Relaxed structures: amorphous Fe71B20Ta9

A learned potential made each cell by melting and quenching, and DFT then relaxed it at 0 K.

A cell of the glass, with its volume free (B19Fe69Ta9), relaxed in r2SCAN:
97
Lattice="10.2587 0 0 0 10.2587 0 0 0 10.2587" pbc="T T T"
Fe 8.786 3.383 0.066
Fe 1.064 5.077 0.108
Ta 1.091 2.171 0.171
Fe 7.258 5.709 0.324
Ta 3.695 3.85 0.583
Fe 5.204 1.385 0.729
B 9.261 5.421 0.658
Fe 2.731 10.131 0.782
Fe 8.893 0.771 0.87
B 9.371 9.048 1.03
Fe 7.188 9.275 1.091
B 3.558 8.297 1.388
Fe 7.033 2.855 1.52
B 10.089 4.09 1.494
Fe 5.521 7.373 1.458
Fe 3.151 6.124 1.616
Fe 8.522 7.254 1.747
Fe 5.69 4.896 1.853
Ta 1.175 8.125 1.91
Fe 3.087 1.794 2.129
Fe 0.588 0.281 2.224
Fe 0.281 5.928 2.294
Fe 1.665 3.92 2.393
Fe 4.696 9.93 2.352
Fe 8.151 4.848 2.564
Ta 9.462 2.309 2.696
Fe 5.289 2.526 3.023
Ta 6.968 0.499 3.147
B 4.708 6.167 3.151
Fe 8.99 9.232 3.159
Fe 3.869 7.954 3.36
Fe 3.73 4.248 3.459
Fe 2.376 9.83 3.549
Ta 6.642 7.761 3.627
Fe 1.568 1.971 4.008
Fe 10.036 4.317 4.202
Ta 2.04 6.327 4.243
Fe 9.266 6.778 4.232
Fe 7.507 2.828 4.302
Fe 6.036 4.851 4.306
Fe 3.935 1.11 4.472
B 1.766 4.009 4.527
B 5.136 9.585 4.461
B 8.05 4.803 4.747
Fe 9.486 0.898 4.922
Fe 0.457 8.702 4.956
Fe 4.612 6.543 5.194
Fe 6.589 0.887 5.572
Fe 5.214 2.895 5.578
Fe 8.084 9.078 5.6
Ta 3.126 8.645 5.765
Fe 3.256 4.354 5.858
Fe 7.267 6.408 5.876
Fe 1.678 0.456 6.013
B 9.068 5.387 5.996
Fe 5.8 8.382 6.045
Fe 1.129 2.808 6.225
Fe 9.069 3.217 6.183
B 5.25 5.048 6.31
Fe 0.796 5.18 6.293
B 1.45 7.216 6.44
B 9.757 9.784 6.58
Fe 4.601 0.228 6.674
Fe 3.359 2.194 6.806
Fe 6.974 4.018 6.771
Fe 9.503 7.376 6.758
Fe 8.295 1.146 7.215
Fe 3.48 6.213 7.341
B 7.491 7.799 7.391
Fe 5.886 2.019 7.838
B 2.539 7.954 7.817
Fe 0.777 8.758 7.822
Fe 0.284 0.841 7.914
Fe 6.054 6.215 7.882
Fe 6.637 9.711 7.924
Fe 4.564 4.114 8.055
B 1.874 1.958 8.153
Fe 4.562 8.326 8.171
Fe 10.223 3.239 8.322
Fe 2.202 3.999 8.339
Fe 1.167 6.333 8.332
B 8.046 2.947 8.363
Ta 8.635 5.381 8.38
Fe 2.715 10.122 8.428
B 4.978 0.369 8.788
Fe 8.807 9.448 8.861
B 9.183 1.599 9.224
Fe 3.687 1.915 9.24
Fe 6.368 3.795 9.517
B 2.851 5.645 9.504
Fe 6.964 7.769 9.476
Fe 7.15 1.194 9.625
Fe 4.801 6.22 9.844
Fe 2.579 7.736 9.853
Fe 9.874 7.295 9.963
Fe 0.62 9.764 10.022
Fe 4.939 9.215 10.251

A cell of the glass, with its volume free (B21Fe73Ta9), relaxed in r2SCAN:
103
Lattice="10.4473 0 0 0 10.4473 0 0 0 10.4473" pbc="T T T"
B 7.92 3.367 0.028
Fe 10.247 6.046 0.176
Fe 7.48 9.314 0.187
Fe 2.18 9.68 0.257
Fe 1.881 1.629 0.434
Fe 4.257 2.63 0.609
Fe 1.425 4.022 0.622
Fe 10.355 0.353 0.675
Fe 7.964 5.452 0.845
B 1.804 6.063 1.012
Fe 3.536 7.185 1.185
Ta 8.09 1.206 1.305
Fe 8.706 7.628 1.295
B 3.455 0.702 1.467
B 8.729 3.514 1.53
Fe 0.974 8.05 1.648
Fe 6.592 3.142 1.775
Fe 5.588 0.47 1.862
Fe 5.586 5.364 1.904
B 9.439 9.472 1.921
Fe 3.173 4.823 2.056
Fe 0.096 2.421 2.154
Fe 5.71 7.935 2.179
Fe 3.539 9.234 2.416
Fe 1.496 0.105 2.483
Fe 9.758 5.059 2.521
Fe 2.456 2.451 2.598
B 1.294 4.104 2.714
B 7.733 4.593 2.722
Fe 7.473 9.434 2.843
Fe 4.675 2.882 2.992
Fe 1.339 6.166 3.088
Fe 8.541 2.88 3.484
Ta 7.755 6.772 3.562
Fe 9.957 8.129 3.595
B 5.405 9.685 3.618
B 4.404 4.857 3.717
Fe 3.776 0.678 3.84
Fe 3.504 6.998 3.762
Ta 9.565 0.477 3.873
B 5.525 6.128 3.859
Fe 6.337 4.142 4.177
Ta 6.582 1.309 4.265
B 10.028 6.042 4.349
Fe 0.235 3.938 4.45
Fe 2.629 4.239 4.412
Fe 1.667 9.081 4.518
B 3.896 9.178 4.517
Fe 1.571 1.485 4.551
Fe 5.637 7.9 4.733
Fe 8.349 4.955 5.177
Fe 7.962 9.25 5.272
Fe 4.119 2.593 5.359
B 6.479 5.871 5.35
B 10.367 2.238 5.549
B 10.102 9.109 5.451
Fe 8.458 2.642 5.768
Fe 4.495 5.788 5.792
Ta 1.594 6.132 5.761
Fe 9.513 7.176 5.906
Fe 5.471 9.846 5.866
Fe 3.471 8.111 6.183
Fe 0.031 0.438 6.445
Fe 6.235 3.415 6.422
Ta 2.863 0.231 6.489
Fe 1.648 3.001 6.479
Fe 7.131 7.359 6.542
Fe 10.116 4.686 6.676
Fe 7.71 0.733 6.816
Fe 1.073 8.572 7.021
Fe 5.371 1.27 7.2
B 8.14 4.113 7.186
Fe 3.499 4.349 7.262
B 8.476 5.898 7.286
B 3.556 2.265 7.376
Fe 9.137 9.032 7.477
Fe 9.952 2.566 7.774
Fe 6.268 5.36 7.759
Fe 2.818 6.552 7.855
Fe 5.056 7.634 7.909
B 4.734 9.843 7.923
Fe 6.812 9.268 8.099
Fe 10.298 6.736 8.152
Fe 7.519 2.627 8.489
Fe 2.837 9.008 8.532
Fe 1.107 4.78 8.587
Fe 0.966 0.529 8.705
Fe 4.957 3.047 8.746
Fe 2.234 2.803 8.904
Fe 8.855 4.739 9.034
Fe 8.873 0.564 9.059
Fe 7.946 7.085 9.115
Fe 3.612 0.87 9.165
Fe 6.284 0.719 9.419
B 3.82 7.37 9.542
Fe 1.765 7.239 9.822
Ta 10.139 8.714 9.818
Ta 3.673 5.081 9.91
Fe 6.225 4.563 10.044
Fe 10.004 2.753 10.144
B 6.346 2.507 10.312
Fe 5.817 6.955 10.27
Ta 4.766 9.321 10.359

A cell of the glass, with its volume free (B19Fe69Ta9), relaxed in r2SCAN:
97
Lattice="10.2603 0 0 0 10.2603 0 0 0 10.2603" pbc="T T T"
Fe 0.971 1.865 0.004
Fe 6.993 1.315 0.224
Ta 9.173 3.618 0.247
Fe 7.395 7.619 0.232
Fe 0.812 9.574 0.165
Fe 3.034 0.492 0.416
B 5.31 2.741 0.408
Fe 5.158 4.806 0.594
Ta 5.366 9.265 0.823
B 7.68 9.74 0.925
Ta 1.544 7.172 0.979
B 5.008 1.241 1.124
Fe 3.329 2.655 1.277
Fe 4.089 7.007 1.307
Fe 2.724 4.932 1.435
Fe 9.388 8.139 1.409
Fe 7.75 5.63 1.52
Fe 7.188 3.16 1.64
Fe 0.948 3.249 1.942
Fe 10.211 5.562 1.967
Fe 2.667 9.009 2.145
Ta 9.241 0.776 2.255
B 6.135 4.772 2.346
Fe 1.622 0.955 2.393
B 0.601 9.234 2.373
Fe 6.583 0.667 2.66
Fe 7.437 8.63 2.709
Fe 4.039 0.521 2.863
Fe 5.298 2.762 2.878
Fe 5.883 6.824 2.886
B 4.456 8.429 2.905
Fe 9.08 3.81 3.043
Fe 4.334 4.866 3.185
B 9.466 8.746 3.396
Fe 8.599 6.728 3.515
Fe 3.107 6.801 3.474
Fe 1.544 4.948 3.626
Fe 0.855 7.455 3.602
Fe 2.939 2.953 3.78
Fe 7.744 2.106 4.162
Fe 0.516 2.431 4.171
Fe 5.69 9.291 4.303
Ta 6.975 4.669 4.423
Fe 0.534 9.931 4.455
Fe 3.321 8.719 4.77
Fe 8.219 9.686 4.771
Fe 2.505 0.859 4.868
B 9.397 1.124 4.88
Fe 4.913 1.396 4.935
B 3.195 5.022 4.932
Fe 9.825 5.209 4.908
B 6.745 0.717 5.14
Fe 4.821 6.422 5.285
Fe 7.07 7.41 5.283
Fe 4.764 3.745 5.451
Fe 9.053 3.158 5.848
Ta 9.735 7.627 5.802
Fe 1.6 3.868 5.933
Fe 1.906 6.409 5.887
B 5.092 8.371 5.958
Fe 0.654 1.253 6.406
Fe 1.633 8.998 6.416
Fe 6.506 2.415 6.567
Fe 8.436 0.781 6.756
B 7.972 8.852 6.843
Fe 3.858 10.002 6.785
Fe 6.217 9.953 6.795
Fe 3.282 2.28 6.866
Fe 6.834 4.971 6.982
Fe 3.741 5.221 7.106
Fe 3.723 7.67 7.336
B 4.998 3.589 7.535
Fe 6.236 7.367 7.485
Ta 9.734 5.06 7.624
Fe 9.865 9.442 7.822
B 1.789 5.052 7.883
Fe 1.014 2.978 8.089
Fe 8.516 7.278 8.076
B 10.239 1.186 8.35
B 7.066 1.262 8.348
Fe 8.695 2.598 8.276
Fe 2.059 0.588 8.391
Ta 1.08 7.325 8.39
B 5.124 8.963 8.587
B 5.182 4.98 8.687
Ta 4.835 1.032 8.885
Fe 7.233 9.432 8.912
Fe 6.364 3.234 9.033
Fe 3.486 3.462 9.187
Fe 7.274 5.381 9.352
Fe 3.22 5.956 9.379
Fe 5.292 7.044 9.546
Fe 3.174 8.64 9.539
B 9.374 8.437 9.576
Fe 9.084 0.454 9.824
Fe 1.156 4.719 9.907
Fe 9.496 6.292 10.048

A cell of the glass, with its volume free (B21Fe73Ta9), relaxed in r2SCAN:
103
Lattice="10.4492 0 0 0 10.4492 0 0 0 10.4492" pbc="T T T"
Fe 0.717 0.719 0.033
Fe 6.54 1.855 0.042
Ta 8.598 0.167 0.066
B 2.638 3.725 0.274
Ta 5.779 7.258 0.306
Fe 4.644 10.092 0.306
B 1.467 7.609 0.361
Fe 6.706 4.546 0.496
Fe 10.051 6.917 0.618
B 6.643 9.372 0.572
Fe 1.483 5.384 0.655
Fe 9.49 4.219 0.843
B 4.678 1.552 1.182
Fe 4.002 5.305 1.16
Fe 3.255 7.997 1.384
Fe 8.294 2.345 1.577
Fe 0.485 9.103 1.597
Fe 2.555 0.255 1.74
Ta 0.887 2.624 1.697
Fe 8.1 6.194 1.686
Fe 6.478 0.481 2
Fe 3.417 2.948 1.974
Ta 8.048 8.644 2.216
Fe 5.751 3.151 2.328
Fe 5.92 5.875 2.635
Fe 5.315 8.688 2.558
Fe 9.325 0.435 2.651
Fe 1.559 6.872 2.677
B 9.79 7.18 2.766
Fe 10.128 5.173 2.854
Fe 7.962 4.175 3.037
B 3.87 6.785 2.967
Fe 4.32 0.908 3.178
Fe 3.825 4.651 3.686
Fe 3.178 8.876 3.689
Fe 1.197 0.22 3.82
Fe 9.831 2.544 3.791
Fe 2.254 2.315 3.86
Fe 10.068 8.812 3.982
Ta 7.223 1.686 4.07
B 6.612 8.297 4.102
Fe 7.908 6.683 4.16
B 0.036 6.677 4.405
Fe 1.225 4.503 4.545
Fe 6.223 4.435 4.556
B 9.815 0.489 4.696
Fe 5.153 6.941 4.711
Fe 8.021 9.711 4.738
Fe 5.47 10.019 4.715
Fe 2.652 6.466 4.803
Fe 4.748 2.486 4.904
Fe 1.409 8.397 5.41
Ta 9.312 4.74 5.506
Ta 3.023 0.51 5.809
Fe 0.549 2.019 5.769
Fe 2.647 3.25 5.976
Fe 9.072 7.6 6.01
Fe 3.861 8.513 6.038
Fe 7.557 3.006 6.154
Fe 6.562 8.446 6.229
Fe 8.691 0.982 6.274
B 5.668 3.436 6.447
Fe 4.354 4.927 6.355
B 2.229 5.099 6.517
Fe 0.696 6.376 6.458
Fe 5.931 1.18 6.722
Ta 6.988 5.616 6.687
Fe 0.286 10.115 6.654
B 9.465 2.76 6.928
B 5.142 6.904 6.935
B 5.119 9.808 6.91
Fe 3.1 6.703 7.295
Fe 0.595 4.111 7.405
B 0.028 8.124 7.438
Fe 4.115 2.55 7.641
Fe 2.055 8.747 7.738
Fe 8.555 9.367 7.794
Fe 1.826 1.918 7.896
Fe 9.155 6.557 8.226
Fe 3.798 0.151 8.28
Fe 6.826 7.525 8.312
Fe 10.082 1.325 8.41
Fe 7.633 1.43 8.384
Fe 6.185 3.481 8.421
Fe 4.572 8.322 8.423
B 1.477 0.068 8.616
Fe 2.876 4.438 8.69
Ta 8.663 3.808 8.783
Fe 5.064 5.68 8.763
Fe 1.02 6.695 8.846
B 5.332 1.476 8.923
Fe 6.328 9.904 8.952
B 7.142 5.543 9.064
Fe 0.046 8.944 9.371
B 10.238 5.274 9.65
Fe 0.865 3.391 9.666
Fe 3.185 6.875 9.734
Fe 2.954 1.701 10.08
B 8.501 5.748 10.138
Fe 8.156 8.073 10.092
Fe 2.412 9.36 10.064
B 9.709 2.274 10.349
Fe 4.679 3.324 10.289
